Relaxed point defects in Co2FeGa (Fm-3m)

Each is one defect in a periodic cell, named by the atoms that it adds and removes. Nearby atoms may have rearranged, and its site needn't be the most stable one. Unless it was free, the lattice is the bulk crystal's, which may come from another functional.

Cu in place of one Co atom (Co31CuFe16Ga16, net moment 83.5 μB), relaxed in r2SCAN:
64
Lattice="-5.6713 5.6713 -5.6713 5.6713 5.6713 -5.6713 5.6713 -5.6713 -5.6713" pbc="T T T"
Ga 5.655 5.655 -14.162
Co 4.251 4.251 -12.758
Co 1.418 1.418 -12.739
Fe 2.875 2.875 -11.382
Fe 5.672 0.002 -11.341
Ga 8.502 0.003 -11.339
Ga 5.677 2.832 -11.339
Fe 8.507 2.834 -11.341
Fe 0.002 5.672 -11.341
Ga 2.832 5.677 -11.339
Ga 0.003 8.502 -11.339
Fe 2.834 8.507 -11.341
Co 1.418 -1.397 -9.925
Co -1.397 1.418 -9.925
Cu 1.418 1.418 -9.925
Co 4.232 1.418 -9.925
Co 7.089 1.418 -9.925
Co 1.418 4.232 -9.925
Co 4.254 4.254 -9.925
Co 1.418 7.089 -9.925
Fe 2.875 -0.039 -8.468
Ga 5.677 0.003 -8.51
Fe 8.507 0.002 -8.509
Fe 5.672 2.834 -8.509
Ga 8.502 2.832 -8.51
Fe -0.039 2.875 -8.468
Ga 2.852 2.852 -8.491
Ga 0.003 5.677 -8.51
Fe 2.834 5.672 -8.509
Fe 0.002 8.507 -8.509
Ga 2.832 8.502 -8.51
Co 1.418 -1.418 -7.089
Co 4.251 -1.416 -7.091
Co 7.089 -1.417 -7.09
Co -1.418 1.418 -7.089
Co 1.418 1.418 -7.11
Co 4.254 1.418 -7.089
Co 7.089 1.418 -7.089
Co -1.416 4.251 -7.091
Co 1.418 4.254 -7.089
Co 4.256 4.256 -7.087
Co -1.417 7.089 -7.09
Co 1.418 7.089 -7.089
Ga 5.655 -2.819 -5.688
Fe 0.002 0.002 -5.671
Ga 2.832 0.003 -5.666
Ga 0.003 2.832 -5.666
Fe 2.834 2.834 -5.671
Fe 5.632 5.632 -5.711
Ga -2.819 5.655 -5.688
Co 1.418 -1.418 -4.254
Co 4.253 -1.417 -4.254
Co -1.418 1.418 -4.254
Co 1.418 1.418 -4.254
Co 4.254 1.418 -4.254
Co -1.417 4.253 -4.254
Co 1.418 4.254 -4.254
Co 4.253 4.253 -4.253
Ga 0.003 0.003 -2.841
Fe 2.834 0.002 -2.836
Fe 0.002 2.834 -2.836
Ga 2.832 2.832 -2.841
Co 1.418 -1.418 -1.418
Co -1.418 1.418 -1.418

Cu in place of one Fe atom (Co32CuFe15Ga16, net moment 81 μB), relaxed in r2SCAN:
64
Lattice="-5.6713 5.6713 -5.6713 5.6713 5.6713 -5.6713 5.6713 -5.6713 -5.6713" pbc="T T T"
Co 4.252 4.252 -12.759
Fe 2.836 2.836 -11.343
Ga 5.671 2.836 -11.343
Ga 2.836 5.671 -11.343
Co 1.413 1.413 -9.93
Co 4.255 1.419 -9.923
Co 7.088 1.419 -9.923
Co 1.419 4.255 -9.923
Co 4.252 4.252 -9.926
Co 1.419 7.088 -9.923
Ga 0 0 -8.492
Fe 2.836 0 -8.507
Ga 5.671 0 -8.507
Fe 8.507 0 -8.507
Fe 0 2.836 -8.507
Ga 2.836 2.836 -8.507
Fe 5.671 2.836 -8.507
Ga 0 5.671 -8.507
Fe 2.836 5.671 -8.507
Fe 0 8.507 -8.507
Co 1.419 -1.419 -7.088
Co 4.252 -1.416 -7.091
Co 7.091 -1.416 -7.091
Co -1.419 1.419 -7.088
Co 1.419 1.419 -7.088
Co 4.252 1.416 -7.091
Co 7.091 1.416 -7.091
Co -1.416 4.252 -7.091
Co 1.416 4.252 -7.091
Co 4.258 4.258 -7.084
Co -1.416 7.091 -7.091
Co 1.416 7.091 -7.091
Fe 2.836 -2.836 -5.671
Ga 5.671 -2.82 -5.671
Fe 0 0 -5.671
Ga 2.836 0 -5.671
Fe 5.671 0 -5.671
Fe -2.836 2.836 -5.671
Ga 0 2.836 -5.671
Fe 2.836 2.836 -5.671
Ga 5.671 2.82 -5.671
Ga -2.82 5.671 -5.671
Fe 0 5.671 -5.671
Ga 2.82 5.671 -5.671
Co 4.258 -4.258 -4.258
Co 1.419 -1.419 -4.255
Co 4.252 -1.416 -4.252
Co -1.419 1.419 -4.255
Co 1.419 1.419 -4.255
Co 4.252 1.416 -4.252
Co -4.258 4.258 -4.258
Co -1.416 4.252 -4.252
Co 1.416 4.252 -4.252
Co 4.258 4.258 -4.258
Ga 0 0 -2.851
Ga 2.836 -2.836 -2.836
Fe 2.836 0 -2.836
Ga -2.836 2.836 -2.836
Fe 0 2.836 -2.836
Ga 2.836 2.836 -2.836
Co 1.413 -1.413 -1.413
Co -1.413 1.413 -1.413
Co 1.413 1.413 -1.413
Cu 0 0 0

Cu in place of one Ga atom (Co32CuFe16Ga15, net moment 84.5 μB), relaxed in r2SCAN:
64
Lattice="-5.6713 5.6713 -5.6713 5.6713 5.6713 -5.6713 5.6713 -5.6713 -5.6713" pbc="T T T"
Co 4.258 4.257 -15.597
Ga 2.841 2.839 -14.177
Fe 5.675 2.838 -14.177
Fe 2.84 5.673 -14.177
Co 1.421 1.42 -12.757
Co 4.258 1.419 -12.757
Co 7.092 1.418 -12.759
Co 1.421 4.256 -12.757
Co 4.258 4.257 -12.756
Co 1.42 7.091 -12.758
Fe 0.004 0.002 -11.341
Fe 5.675 0.002 -11.341
Ga 8.51 0.005 -11.339
Fe 2.84 2.838 -11.339
Ga 5.678 2.838 -11.343
Fe 0.004 5.674 -11.341
Ga 2.839 5.676 -11.344
Ga 0.007 8.509 -11.339
Co 1.421 -1.413 -9.924
Co 4.258 -1.413 -9.924
Co 7.093 -1.415 -9.925
Co -1.411 1.419 -9.924
Co 1.434 1.433 -9.91
Co 4.243 1.432 -9.911
Co 7.092 1.419 -9.924
Co 1.434 4.241 -9.911
Co 4.244 4.243 -9.911
Co -1.411 4.256 -9.924
Co -1.413 7.091 -9.926
Co 1.421 7.09 -9.924
Ga 2.841 -2.834 -8.505
Fe 5.675 -2.833 -8.505
Ga 0 -0.001 -8.506
Fe 2.84 0.005 -8.506
Ga 5.678 0 -8.506
Ga -2.832 2.838 -8.505
Fe 0.007 2.838 -8.505
Cu 2.841 2.838 -8.505
Fe 5.67 2.838 -8.506
Fe -2.831 5.673 -8.505
Ga 0.001 5.676 -8.506
Fe 2.839 5.67 -8.506
Co 4.258 -4.254 -7.087
Co 1.421 -1.413 -7.088
Co 4.258 -1.413 -7.087
Co -1.411 1.419 -7.087
Co 1.434 1.433 -7.102
Co 4.244 1.432 -7.1
Co 1.434 4.242 -7.101
Co 4.245 4.244 -7.1
Co -4.251 4.256 -7.087
Co -1.411 4.256 -7.087
Fe 2.84 -2.833 -5.67
Ga 5.672 -2.834 -5.673
Fe 0.004 0.002 -5.67
Ga 2.839 -0.001 -5.667
Fe -2.831 2.838 -5.67
Ga 0.001 2.837 -5.667
Fe 2.84 2.838 -5.673
Ga -2.833 5.67 -5.673
Co 1.42 -1.415 -4.253
Co -1.413 1.418 -4.253
Co 1.421 1.42 -4.254
Ga 0.006 0.004 -2.834
